Relaxed structures from a DFT study of the gas-phase ligand exchange Ni(CH2CHCH2)Cp + AlI3 → NiCpI + Al(CH2CHCH2)I2

They can include metastable forms and fragments. Learned potentials proposed many of the starting structures.

A free molecule (1 Al, 3 C, 5 H and 2 I atoms, singlet), relaxed in ωB97X-D3(BJ):
11
pbc="F F F"
Al 0.562 1.234 0.209
C 0.326 -1.456 0.272
H 0.223 -1.353 1.358
H 0.998 -2.235 -0.095
C -0.404 -0.702 -0.583
H -0.255 -0.863 -1.658
C -1.197 0.502 -0.183
H -1.805 0.923 -0.991
H -1.777 0.36 0.739
I 1.321 1.528 2.521
I 2.006 2.064 -1.588

An intermediate (1 Al, 8 C, 10 H, 3 I and 1 Ni atoms, singlet), relaxed in ωB97X-D3(BJ):
23
pbc="F F F"
Ni -0.019 -0.321 -0.595
C -1.978 0.143 -0.225
H -2.558 -0.773 -0.077
H -2.233 0.742 -1.102
C -1.313 0.716 0.847
H -0.913 1.727 0.712
C -1.277 0.178 2.227
H -2.169 -0.435 2.433
H -1.236 1 2.959
C 1.578 1.076 -0.928
H 1.95 1.746 -0.155
C 2.014 -0.229 -1.176
H 2.802 -0.754 -0.636
C 1.228 -0.782 -2.278
H 1.352 -1.783 -2.691
C 0.301 0.176 -2.685
H -0.453 0.071 -3.464
C 0.433 1.286 -1.77
H -0.176 2.191 -1.792
Al 0.239 -1.026 2.626
I 0.092 -2.555 0.525
I -0.14 -2.47 4.606
I 2.476 0.075 2.639

The reactants' complex (1 Al, 8 C, 10 H, 3 I and 1 Ni atoms, singlet), relaxed in ωB97X-D3(BJ):
23
pbc="F F F"
Ni -0.308 -0.511 -0.203
C 0.43 1.273 0.383
H -0.079 2.115 -0.099
H 0.213 1.075 1.443
C 1.352 0.454 -0.366
H 1.664 0.786 -1.36
C 1.65 -0.828 0.117
H 1.685 -1.019 1.194
H 2.226 -1.509 -0.515
C -1.075 -2.368 -0.57
H -0.489 -3.286 -0.524
C -1.813 -1.796 0.508
H -1.863 -2.167 1.531
C -2.369 -0.589 0.014
H -2.948 0.132 0.592
C -2.115 -0.503 -1.412
H -2.446 0.304 -2.065
C -1.333 -1.601 -1.774
H -0.93 -1.819 -2.762
Al 1.886 2.675 1.281
I 3.17 1.322 2.903
I 3.163 3.569 -0.638
I 0.33 4.293 2.322
